Relaxed structures from a DFT study of Al on Hf's site in a stack of monoclinic HfO2(001) between Ti3AlC(001) electrodes

They can include metastable forms and reference structures, such as a clean host or a free molecule. Learned potentials proposed many of the starting structures, and made any amorphous part.

A periodic cell (Al25C16Hf59O120Ti56, net moment 0.4 μB), relaxed in r2SCAN:
276
Lattice="11.465 0 0 0.1213 11.555 0 -0.1703 -0.0264 27.0617" pbc="T T T"
Al 10.997 0.037 0.046
Al 5.259 0.05 0.003
Ti 5.611 3.113 0.004
Ti 2.579 6.074 0.034
Al 8.37 8.842 0.003
Al 8.28 3.103 0.227
Al 5.424 5.793 0.198
Al 2.525 8.814 0.167
Ti 1.068 1.586 1.831
Ti 6.861 10.227 1.822
Ti 3.901 1.578 1.859
Ti 1.1 4.429 1.881
Ti 9.712 7.318 1.927
C 2.453 0.123 1.959
C 8.197 0.111 2.023
Ti 6.748 1.532 2.018
Ti 3.915 4.411 2.03
Ti 1.062 7.283 2.042
Ti 6.894 7.37 1.975
C 5.421 8.769 1.986
C 11.158 8.775 2.012
Ti 4.029 10.243 2.004
Ti 9.706 10.198 1.972
Ti 9.665 1.542 2.052
C 5.367 3.004 2.096
C 11.1 3 2.052
Ti 9.727 4.486 2.131
C 2.528 5.885 2.103
C 8.271 5.89 2.072
Ti 3.997 7.308 2.121
Ti 1.119 10.239 2.066
Ti 6.817 4.461 2.229
Ti 8.114 0.029 4.1
Al 5.329 0.108 4.112
Al 11.067 0.129 4.085
Ti 2.522 0.221 4.068
Al 2.502 2.995 4.131
Ti 11.22 3.044 4.146
Ti 11.077 8.698 4.112
Al 2.566 8.767 4.107
Al 8.288 8.772 4.117
Ti 5.521 8.853 4.096
Ti 5.276 2.913 4.181
Al 8.246 2.98 4.161
Ti 2.453 5.779 4.18
Al 5.397 5.896 4.177
Al 11.135 5.884 4.173
Ti 8.328 5.982 4.209
Ti 1.13 10.225 6.042
Ti 9.667 1.529 6.137
C 2.469 0.111 6.165
C 8.205 0.101 6.183
C 11.097 2.994 6.246
Ti 6.834 4.43 6.2
Ti 3.983 7.335 6.164
C 5.43 8.777 6.178
C 11.154 8.771 6.221
Ti 9.706 10.181 6.166
Ti 4.058 10.27 6.203
Ti 6.729 1.476 6.287
Ti 1.097 1.595 6.278
C 5.385 2.984 6.28
Ti 3.919 4.41 6.285
Ti 9.729 4.482 6.269
C 2.535 5.892 6.288
Ti 1.063 7.288 6.287
Ti 6.893 7.368 6.3
Ti 3.916 1.546 6.389
C 8.262 5.892 6.377
Ti 9.699 7.346 6.418
Ti 6.878 10.21 6.363
Ti 1.098 4.429 6.456
Al 2.559 8.881 8.028
Al 11.038 0.032 8.068
Al 8.273 2.913 8.063
Al 5.4 5.863 8.13
Ti 2.269 -0.007 8.275
Ti 8.288 0.165 8.292
Al 2.583 3.059 8.305
Al 11.094 5.863 8.269
Ti 5.373 8.615 8.263
Al 5.302 0.065 8.351
Ti 11.099 2.745 8.38
Ti 5.338 3.19 8.36
Ti 2.648 6.156 8.436
Al 8.397 8.941 8.4
Ti 11.308 8.96 8.35
Ti 8.269 5.502 8.543
O 3.574 3.205 9.921
O 2.468 0.715 10.025
O 10.347 5.844 9.967
O 8.048 0.937 10.145
O 5.747 8.281 10.131
O 0.245 2.361 10.328
O 11.284 8.597 10.275
O 5.274 11.475 10.298
O 7.599 4.839 10.521
O 2.573 6.724 10.456
Hf 6.421 6.446 10.894
Hf 1.824 8.534 10.887
Hf 4.054 1.552 11.031
Hf 10.969 4.115 10.969
Hf 7.778 2.847 11.108
Hf 8.835 10.945 11.111
Hf 3.221 4.942 11.224
Hf 0.859 0.636 11.27
Hf 10.163 7.352 11.376
Hf 5.438 9.773 11.395
O 5.833 2.509 11.477
O 8.141 7.272 11.613
O 10.407 0.11 11.73
O 1.251 4.675 11.709
O 3.496 9.404 11.68
O 9.631 3.099 12.148
O 5.113 5.375 12.088
O 7.358 10.052 12.239
O 2.754 0.766 12.448
O 0.587 7.609 12.414
O 1.251 10.185 12.472
O 8.115 0.916 12.646
O 3.564 3.169 12.565
O 10.428 5.586 12.585
O 5.855 7.852 12.641
O 9.726 8.764 12.898
O 0.497 1.672 13.046
O 7.402 3.842 13.05
O 2.891 6.054 13.129
O 5.111 10.832 13.18
Hf 9.974 1.24 13.529
Hf 5.438 3.544 13.457
Hf 7.73 8.199 13.498
Hf 3.087 10.46 13.549
Hf 0.894 5.829 13.564
Hf 9.1 4.552 13.891
Hf 4.554 6.843 13.937
Hf 0.025 9.181 13.91
Hf 2.26 2.219 14.003
Hf 6.906 11.518 13.952
O 5.821 1.738 14.259
O 1.322 4.008 14.338
O 8.242 6.396 14.255
O 3.586 8.615 14.287
O 10.593 11.011 14.333
O 10.023 2.882 14.838
O 5.48 5.143 14.829
O 0.928 7.465 14.946
O 7.805 9.807 14.867
O 3.118 0.503 14.984
O 8.489 0.806 15.19
O 3.908 3.094 15.219
O 10.839 5.422 15.174
O 6.28 7.741 15.192
O 1.668 10.027 15.169
O 8.106 4.278 15.709
O 10.367 8.826 15.669
O 1.147 1.9 15.771
O 3.599 6.559 15.823
O 5.947 11.234 15.823
Hf 0.252 3.739 16.142
Hf 7.16 6.061 16.136
Hf 9.493 10.67 16.133
Hf 4.833 1.446 16.199
Hf 2.598 8.329 16.158
Hf 8.551 2.453 16.534
Hf 1.66 0.108 16.604
Hf 4.022 4.698 16.599
Hf 10.893 7.054 16.556
Hf 6.331 9.37 16.563
O 6.563 2.216 16.898
O 1.993 4.441 16.921
O 8.886 6.735 16.95
O 4.319 9.127 16.89
O 11.231 11.313 16.952
O 10.428 2.721 17.476
O 5.927 5.018 17.5
O 1.321 7.323 17.541
O 8.219 9.667 17.515
O 3.564 0.425 17.56
O 8.839 0.581 17.77
O 11.177 5.185 17.794
O 6.618 7.494 17.799
O 2.066 9.783 17.832
O 4.405 2.886 17.875
O 1.281 1.113 18.406
O 8.139 3.493 18.35
O 3.62 5.692 18.438
O 10.515 8.127 18.356
O 5.949 10.351 18.419
Al 6.327 3.148 18.554
Hf 10.74 0.835 18.742
Hf 1.605 5.436 18.766
Hf 8.499 7.805 18.773
Hf 3.958 10.053 18.795
Hf 9.851 4.178 19.142
Hf 3.08 1.842 19.195
Hf 5.381 6.384 19.173
Hf 0.781 8.753 19.202
Hf 7.643 11.192 19.165
O 6.56 1.479 19.487
O 1.988 3.576 19.499
O 4.356 8.205 19.521
O 9.041 6.034 19.649
O 11.362 10.587 19.616
O 10.753 2.499 20.042
O 6.215 4.618 20.076
O 1.67 7.069 20.138
O 8.55 9.43 20.143
O 3.872 0.097 20.164
O 9.247 0.414 20.359
O 0.13 5.028 20.445
O 7.009 7.326 20.401
O 4.479 2.658 20.515
O 2.452 9.614 20.536
O 8.8 3.858 20.95
O 4.392 6.156 21.049
O 11.132 8.406 21.003
O 6.641 10.849 20.982
O 1.908 1.462 21.076
Hf 5.522 1.067 21.312
Hf 0.994 3.294 21.321
Hf 7.9 5.634 21.41
Hf 3.415 7.918 21.401
Hf 10.28 10.285 21.378
Hf 9.221 2.05 21.703
Hf 4.839 4.28 21.745
Hf 0.226 6.631 21.81
Hf 7.094 9.017 21.785
Hf 2.472 11.227 21.892
O 2.77 3.963 22.117
O 7.278 1.645 22.233
O 5.082 8.764 22.18
O 0.504 10.89 22.371
O 11.1 2.317 22.535
O 9.703 5.969 22.491
O 2.1 6.868 22.668
O 9.052 9.222 22.749
O 4.229 0.059 22.782
O 6.672 4.652 22.808
O 9.551 0.222 22.928
O 7.401 7.215 22.946
O 5.063 2.475 22.951
O 0.532 4.748 23.134
O 2.843 9.346 23.297
O 8.841 3.149 23.581
O 11.306 7.754 23.614
O 6.776 10.091 23.647
O 4.423 5.32 23.656
O 1.93 0.714 23.873
Hf -0.073 0.829 23.936
Hf 2.488 4.883 23.915
Hf 9.278 7.39 24.012
Hf 6.958 2.543 24.085
Hf 4.794 9.805 24.077
Hf 3.766 1.584 24.318
Hf 10.333 4.241 24.263
Hf 6.115 6.198 24.387
Hf 8.639 10.673 24.359
Hf 1.608 8.142 24.467
O 5.312 8.003 24.862
O 7.626 0.814 24.967
O 2.658 3.216 25.03
O 8.129 6.029 25.025
O 11.145 2.571 25.073
O 2.228 6.401 25.178
O 5.356 2.313 25.346
O 10.572 11.24 25.307
O 9.04 8.86 25.405
O 4.277 11.443 25.414
Al 2.4 3.035 26.947
Al 10.873 5.807 26.944
Ti 5.157 8.493 26.904
Ti 2.519 11.438 26.927
Ti 7.907 0.376 26.984
Ti 10.864 3.012 26.968
Ti 7.97 5.694 26.971
Ti 11.015 8.723 26.973

A periodic cell (Al25C16Hf59O120Ti56, net moment 0.5 μB), relaxed in r2SCAN:
276
Lattice="11.465 0 0 0.1213 11.555 0 -0.1703 -0.0264 27.0617" pbc="T T T"
Al 5.255 0.049 0.002
Al 10.994 0.035 0.044
Ti 5.608 3.112 0.003
Ti 2.574 6.071 0.031
Al 8.366 8.841 0.002
Al 8.276 3.1 0.226
Al 5.42 5.792 0.196
Al 2.52 8.812 0.166
Ti 1.063 1.584 1.829
Ti 6.858 10.224 1.82
Ti 3.896 1.576 1.858
Ti 1.097 4.427 1.879
Ti 9.707 7.317 1.925
C 2.449 0.121 1.958
C 8.193 0.109 2.021
Ti 6.744 1.53 2.017
Ti 3.911 4.409 2.028
Ti 1.057 7.281 2.04
Ti 6.89 7.368 1.972
C 5.417 8.768 1.985
C 11.154 8.773 2.011
Ti 4.025 10.241 2.003
Ti 9.703 10.196 1.971
Ti 9.661 1.54 2.05
C 5.362 3.002 2.094
C 11.096 2.998 2.05
Ti 9.723 4.484 2.129
C 2.524 5.883 2.101
C 8.267 5.888 2.07
Ti 3.992 7.306 2.119
Ti 1.115 10.236 2.066
Ti 6.813 4.459 2.227
Ti 8.11 0.026 4.098
Al 5.324 0.106 4.111
Al 11.063 0.128 4.083
Ti 2.518 0.219 4.067
Al 2.497 2.993 4.13
Ti 11.216 3.042 4.145
Ti 11.072 8.695 4.111
Al 2.562 8.765 4.106
Al 8.283 8.77 4.115
Ti 5.517 8.85 4.094
Ti 5.271 2.911 4.179
Al 8.242 2.979 4.159
Ti 2.449 5.777 4.178
Al 5.392 5.894 4.174
Al 11.13 5.882 4.172
Ti 8.323 5.981 4.207
Ti 1.126 10.223 6.04
Ti 9.663 1.527 6.135
C 2.465 0.109 6.164
C 8.201 0.099 6.181
C 11.092 2.992 6.245
Ti 6.829 4.428 6.196
Ti 3.978 7.333 6.163
C 5.426 8.775 6.176
C 11.149 8.769 6.221
Ti 9.703 10.179 6.163
Ti 4.054 10.268 6.201
Ti 6.724 1.474 6.283
Ti 1.093 1.593 6.277
C 5.38 2.982 6.278
Ti 3.915 4.408 6.283
Ti 9.724 4.479 6.268
C 2.53 5.89 6.287
Ti 1.057 7.285 6.287
Ti 6.887 7.365 6.298
Ti 3.911 1.545 6.386
C 8.257 5.89 6.374
Ti 9.693 7.345 6.418
Ti 6.873 10.207 6.359
Ti 1.094 4.427 6.455
Al 2.554 8.88 8.027
Al 11.034 0.03 8.066
Al 8.267 2.909 8.062
Al 5.394 5.86 8.132
Ti 2.266 -0.009 8.275
Al 5.299 0.064 8.348
Ti 8.284 0.161 8.289
Al 2.58 3.059 8.304
Al 11.087 5.86 8.268
Ti 5.367 8.613 8.261
Ti 11.095 2.743 8.379
Ti 5.337 3.184 8.357
Ti 2.643 6.155 8.435
Al 8.392 8.942 8.395
Ti 11.302 8.958 8.35
Ti 8.254 5.492 8.538
O 3.571 3.205 9.92
O 2.468 0.713 10.025
O 10.364 5.845 9.973
O 8.049 0.946 10.14
O 5.746 8.284 10.129
O 0.244 2.359 10.326
O 11.281 8.601 10.277
O 5.275 11.478 10.297
O 7.605 4.848 10.523
O 2.569 6.725 10.454
Hf 6.42 6.45 10.893
Hf 1.823 8.536 10.885
Hf 4.053 1.554 11.029
Hf 10.973 4.113 10.97
Hf 7.778 2.855 11.104
Hf 8.832 10.953 11.107
Hf 3.222 4.943 11.222
Hf 0.859 0.635 11.27
Hf 10.165 7.352 11.377
Hf 5.439 9.775 11.393
O 5.833 2.514 11.47
O 8.142 7.282 11.606
O 10.406 0.11 11.729
O 1.255 4.673 11.71
O 3.496 9.406 11.678
O 9.631 3.1 12.147
O 5.114 5.377 12.087
O 7.36 10.054 12.237
O 2.754 0.767 12.448
O 0.59 7.611 12.413
O 1.251 10.187 12.472
O 8.114 0.919 12.643
O 3.565 3.17 12.564
O 10.43 5.586 12.586
O 5.856 7.854 12.639
O 9.728 8.758 12.905
O 0.496 1.673 13.045
O 7.402 3.845 13.048
O 2.892 6.056 13.128
O 5.112 10.831 13.18
Hf 9.974 1.241 13.527
Hf 5.439 3.547 13.455
Hf 7.732 8.201 13.496
Hf 3.088 10.462 13.548
Hf 0.895 5.83 13.564
Hf 9.101 4.553 13.89
Hf 4.555 6.845 13.934
Hf 0.025 9.183 13.91
Hf 2.26 2.221 14.001
Hf 6.907 11.52 13.951
O 5.822 1.741 14.257
O 1.322 4.009 14.338
O 8.24 6.397 14.25
O 3.586 8.617 14.285
O 10.593 11.012 14.332
O 10.023 2.883 14.838
O 5.48 5.145 14.827
O 0.929 7.466 14.945
O 7.806 9.809 14.866
O 3.118 0.505 14.983
O 8.489 0.808 15.188
O 3.908 3.095 15.217
O 10.839 5.424 15.174
O 6.28 7.743 15.19
O 1.669 10.029 15.168
O 8.106 4.28 15.707
O 10.37 8.829 15.671
O 1.148 1.902 15.77
O 3.599 6.56 15.821
O 5.949 11.237 15.822
Hf 0.251 3.74 16.14
Hf 7.159 6.063 16.133
Hf 9.493 10.672 16.132
Hf 4.833 1.449 16.199
Hf 2.598 8.33 16.157
Hf 8.55 2.455 16.532
Hf 1.661 0.11 16.603
Hf 4.022 4.699 16.597
Hf 10.893 7.055 16.555
Hf 6.332 9.372 16.561
O 6.562 2.219 16.899
O 1.992 4.444 16.919
O 8.885 6.738 16.947
O 4.319 9.129 16.888
O 11.231 11.316 16.95
O 10.428 2.723 17.475
O 5.927 5.022 17.496
O 1.321 7.324 17.54
O 8.219 9.669 17.514
O 3.564 0.426 17.559
O 8.839 0.582 17.769
O 11.177 5.187 17.794
O 6.618 7.497 17.798
O 2.066 9.784 17.831
O 4.402 2.888 17.873
O 8.14 3.495 18.349
O 1.281 1.114 18.405
O 3.62 5.693 18.436
O 10.515 8.126 18.356
O 5.949 10.353 18.418
Al 6.328 3.153 18.559
Hf 10.74 0.837 18.741
Hf 1.606 5.437 18.764
Hf 8.498 7.807 18.772
Hf 3.958 10.054 18.794
Hf 9.852 4.179 19.14
Hf 3.08 1.843 19.193
Hf 5.381 6.385 19.17
Hf 0.781 8.754 19.201
Hf 7.643 11.194 19.164
O 6.559 1.479 19.486
O 1.987 3.577 19.498
O 4.356 8.206 19.519
O 9.041 6.034 19.646
O 11.361 10.588 19.614
O 10.754 2.5 20.041
O 6.211 4.613 20.067
O 1.67 7.07 20.137
O 8.549 9.43 20.142
O 3.871 0.098 20.162
O 9.246 0.415 20.358
O 0.13 5.029 20.444
O 7.009 7.325 20.401
O 4.478 2.657 20.514
O 2.452 9.615 20.534
O 8.801 3.859 20.948
O 4.394 6.157 21.047
O 11.133 8.408 21.002
O 6.641 10.849 20.981
O 1.906 1.463 21.074
Hf 5.523 1.067 21.312
Hf 0.993 3.294 21.32
Hf 7.903 5.636 21.41
Hf 3.415 7.919 21.399
Hf 10.28 10.286 21.377
Hf 9.22 2.051 21.704
Hf 4.838 4.28 21.742
Hf 0.227 6.632 21.809
Hf 7.095 9.018 21.784
Hf 2.471 11.228 21.889
O 2.77 3.964 22.116
O 7.278 1.646 22.232
O 5.083 8.765 22.178
O 0.504 10.893 22.368
O 11.1 2.319 22.535
O 9.704 5.972 22.488
O 2.101 6.869 22.666
O 9.053 9.223 22.748
O 4.23 0.06 22.78
O 6.67 4.657 22.801
O 9.551 0.224 22.927
O 7.401 7.218 22.947
O 5.064 2.477 22.951
O 0.531 4.749 23.133
O 2.842 9.347 23.294
O 8.839 3.153 23.58
O 11.308 7.756 23.612
O 6.776 10.091 23.645
O 4.422 5.321 23.654
O 1.93 0.715 23.87
Hf -0.073 0.829 23.937
Hf 2.488 4.882 23.914
Hf 9.279 7.388 24.013
Hf 6.959 2.542 24.087
Hf 4.794 9.805 24.074
Hf 3.767 1.584 24.317
Hf 10.334 4.243 24.263
Hf 6.114 6.198 24.384
Hf 8.64 10.672 24.358
Hf 1.608 8.143 24.465
O 5.311 8.004 24.861
O 7.625 0.813 24.965
O 2.657 3.214 25.028
O 8.126 6.028 25.023
O 11.142 2.57 25.072
O 2.227 6.401 25.176
O 5.355 2.31 25.345
O 10.572 11.237 25.305
O 9.037 8.859 25.404
O 4.275 11.441 25.412
Al 2.397 3.033 26.945
Al 10.869 5.806 26.943
Ti 5.154 8.491 26.903
Ti 2.516 11.435 26.926
Ti 7.904 0.374 26.983
Ti 10.86 3.011 26.966
Ti 7.966 5.69 26.969
Ti 11.011 8.721 26.971

A periodic cell (Al25C16Hf59O120Ti56, net moment 0.4 μB), relaxed in r2SCAN:
276
Lattice="11.465 0 0 0.1213 11.555 0 -0.1703 -0.0264 27.0617" pbc="T T T"
Al 5.259 0.04 0.013
Ti 5.606 3.11 0.013
Ti 2.579 6.068 0.037
Al 8.364 8.833 0.012
Al 10.995 0.031 0.053
Al 8.272 3.091 0.23
Al 5.423 5.786 0.205
Al 2.524 8.809 0.165
Ti 1.063 1.581 1.831
Ti 6.859 10.219 1.83
Ti 3.896 1.573 1.863
Ti 1.095 4.425 1.88
Ti 9.709 7.312 1.929
C 2.448 0.117 1.958
C 8.193 0.105 2.029
Ti 6.744 1.525 2.023
C 11.096 2.995 2.046
Ti 3.911 4.405 2.035
Ti 1.06 7.279 2.039
Ti 6.891 7.363 1.979
C 5.417 8.763 1.988
C 11.155 8.769 2.009
Ti 4.025 10.236 2.007
Ti 9.703 10.191 1.975
Ti 9.66 1.537 2.054
C 5.362 2.997 2.1
Ti 9.722 4.479 2.131
C 2.524 5.879 2.103
C 8.267 5.884 2.074
Ti 3.993 7.302 2.122
Ti 1.116 10.232 2.067
Ti 6.813 4.454 2.232
Ti 8.109 0.023 4.102
Al 5.323 0.103 4.112
Al 11.062 0.126 4.082
Ti 2.517 0.216 4.065
Al 2.496 2.989 4.129
Ti 11.216 3.041 4.142
Ti 11.072 8.692 4.108
Al 2.561 8.761 4.104
Ti 5.517 8.847 4.095
Al 8.283 8.766 4.116
Ti 5.271 2.907 4.183
Al 8.241 2.976 4.161
Ti 2.446 5.773 4.177
Al 5.393 5.891 4.176
Al 11.13 5.88 4.17
Ti 8.323 5.978 4.209
Ti 1.124 10.222 6.033
Ti 9.662 1.524 6.131
C 2.463 0.106 6.16
C 8.199 0.098 6.183
C 11.091 2.99 6.241
Ti 6.828 4.426 6.197
Ti 3.976 7.331 6.159
C 5.425 8.772 6.175
C 11.148 8.768 6.216
Ti 9.701 10.177 6.159
Ti 4.052 10.266 6.198
Ti 6.723 1.472 6.284
Ti 1.092 1.591 6.272
C 5.38 2.98 6.284
Ti 3.912 4.405 6.276
Ti 9.724 4.478 6.263
C 2.529 5.888 6.282
Ti 1.056 7.284 6.283
Ti 6.887 7.363 6.3
Ti 3.911 1.541 6.383
C 8.256 5.888 6.376
Ti 9.692 7.343 6.416
Ti 6.871 10.206 6.358
Ti 1.091 4.427 6.452
Al 2.551 8.881 8.02
Al 11.033 0.029 8.059
Al 8.268 2.908 8.055
Al 5.391 5.857 8.127
Al 5.297 0.059 8.345
Ti 8.285 0.159 8.289
Al 2.57 3.051 8.291
Al 11.087 5.862 8.265
Ti 5.363 8.612 8.258
Ti 11.301 8.957 8.345
Ti 2.384 11.546 8.269
Ti 11.091 2.742 8.374
Ti 5.324 3.183 8.366
Ti 2.636 6.159 8.425
Al 8.388 8.943 8.389
Ti 8.262 5.488 8.541
O 3.568 3.204 9.888
O 2.456 0.719 10.014
O 10.347 5.848 9.963
O 8.053 0.952 10.13
O 5.735 8.278 10.121
O 0.236 2.364 10.316
O 11.274 8.596 10.267
O 5.269 11.47 10.282
O 2.564 6.731 10.434
O 7.61 4.858 10.511
Hf 6.421 6.457 10.892
Hf 1.816 8.536 10.883
Hf 4.046 1.555 11.013
Hf 10.967 4.12 10.965
Hf 7.776 2.862 11.099
Hf 8.823 10.964 11.119
Hf 3.215 4.945 11.2
Hf 0.852 0.641 11.272
O 5.827 2.529 11.41
Hf 10.162 7.354 11.381
Hf 5.432 9.773 11.39
O 8.142 7.295 11.598
O 10.404 0.109 11.728
O 1.248 4.687 11.69
O 3.489 9.401 11.669
O 9.631 3.105 12.141
O 5.104 5.378 12.055
O 7.352 10.058 12.24
O 2.748 0.772 12.434
O 0.588 7.618 12.406
O 3.549 3.172 12.507
O 1.249 10.193 12.465
O 8.114 0.922 12.635
O 10.43 5.591 12.578
O 5.857 7.855 12.635
O 9.729 8.775 12.896
O 0.49 1.679 13.034
O 7.395 3.847 13.026
O 2.888 6.062 13.104
O 5.1 10.841 13.152
Hf 5.416 3.559 13.43
Hf 9.968 1.252 13.53
Hf 7.73 8.212 13.5
Hf 3.085 10.473 13.543
Hf 0.894 5.838 13.56
Hf 9.087 4.558 13.883
Hf 4.542 6.851 13.93
Hf 0.026 9.195 13.909
Hf 2.265 2.235 13.982
Hf 6.89 11.522 13.951
O 5.802 1.734 14.192
O 8.255 6.416 14.239
O 1.299 4.007 14.308
O 3.595 8.64 14.286
O 10.611 11.027 14.337
O 10.006 2.895 14.831
O 5.49 5.17 14.783
O 0.922 7.479 14.935
O 7.824 9.813 14.873
O 3.101 0.519 14.966
O 3.933 3.141 15.095
O 8.497 0.803 15.179
O 10.83 5.435 15.171
O 6.283 7.762 15.196
O 1.672 10.037 15.171
O 8.065 4.287 15.677
O 10.369 8.842 15.672
O 1.158 1.917 15.766
O 3.565 6.567 15.785
O 5.897 11.202 15.773
Hf 0.241 3.739 16.121
Hf 7.15 6.082 16.126
Hf 9.502 10.691 16.133
Hf 4.822 1.478 16.176
Hf 2.613 8.335 16.153
Hf 8.457 2.462 16.527
Hf 10.895 7.069 16.541
Hf 1.677 0.12 16.598
Hf 4.022 4.685 16.577
Hf 6.346 9.394 16.566
O 6.554 2.096 16.817
O 1.946 4.53 16.877
O 4.339 9.097 16.918
O 8.89 6.728 16.97
O 11.243 11.326 16.963
O 5.831 5.221 17.428
O 10.444 2.734 17.489
O 1.318 7.341 17.535
O 8.247 9.687 17.531
O 3.578 0.356 17.559
O 4.057 2.855 17.641
O 8.853 0.6 17.795
O 11.169 5.213 17.793
O 6.657 7.568 17.841
O 2.074 9.788 17.836
O 8.204 3.615 18.271
O 1.3 1.129 18.411
O 3.601 5.705 18.442
O 10.524 8.127 18.36
O 5.97 10.421 18.413
Hf 10.763 0.845 18.739
Hf 1.627 5.448 18.744
Hf 8.524 7.787 18.787
Hf 3.97 10.089 18.783
Hf 3.111 1.874 19.145
Hf 9.964 4.201 19.111
Hf 5.362 6.436 19.128
Hf 0.795 8.758 19.19
Hf 7.699 11.147 19.18
Al 7.072 3.245 19.531
O 1.983 3.586 19.508
O 4.369 8.225 19.529
O 11.383 10.586 19.622
O 6.798 1.511 19.681
O 9.058 6.002 19.71
O 10.726 2.527 20.073
O 6.267 4.73 20.146
O 1.667 7.07 20.139
O 3.913 0.132 20.165
O 8.564 9.43 20.151
O 9.297 0.389 20.388
O 7.03 7.332 20.433
O 4.603 2.691 20.459
O 0.109 5.016 20.452
O 2.471 9.63 20.54
O 8.466 3.663 20.778
O 4.379 6.154 21.038
O 11.135 8.395 21.001
O 6.63 10.826 20.984
O 1.928 1.467 21.094
Hf 1.001 3.275 21.33
Hf 5.504 1.036 21.359
Hf 3.421 7.923 21.404
Hf 10.31 10.267 21.393
Hf 7.885 5.682 21.452
Hf 9.219 1.989 21.746
Hf 4.804 4.302 21.78
Hf 0.238 6.625 21.804
Hf 7.096 9.022 21.805
Hf 2.469 11.23 21.899
O 2.772 3.949 22.133
O 5.089 8.742 22.202
O 7.274 1.564 22.323
O 0.514 10.882 22.393
O 11.102 2.283 22.528
O 9.697 5.896 22.496
O 2.1 6.859 22.665
O 4.225 0.043 22.8
O 6.65 4.654 22.823
O 9.056 9.216 22.758
O 9.56 0.213 22.953
O 5.047 2.467 22.952
O 7.413 7.201 22.963
O 0.526 4.73 23.139
O 2.843 9.334 23.303
O 8.831 3.182 23.527
O 11.303 7.735 23.596
O 4.404 5.315 23.673
O 6.774 10.086 23.664
O 1.931 0.707 23.894
Hf 2.464 4.874 23.937
Hf -0.068 0.83 23.974
Hf 9.29 7.369 24.034
Hf 6.965 2.533 24.11
Hf 4.787 9.786 24.099
Hf 3.763 1.578 24.338
Hf 10.303 4.285 24.27
Hf 6.109 6.176 24.414
Hf 8.636 10.658 24.376
Hf 1.599 8.14 24.469
O 5.322 7.986 24.873
O 7.644 0.81 24.991
O 2.647 3.205 25.038
O 8.139 5.987 25.02
O 11.102 2.581 25.062
O 2.219 6.402 25.18
O 5.355 2.315 25.349
O 10.577 11.207 25.317
O 9.03 8.837 25.411
O 4.28 11.435 25.425
Al 10.87 5.809 26.949
Ti 5.157 8.483 26.908
Ti 2.518 11.431 26.927
Ti 7.909 0.363 26.995
Al 2.395 3.029 26.954
Ti 10.851 3.013 26.962
Ti 7.971 5.676 26.975
Ti 11.013 8.724 26.97
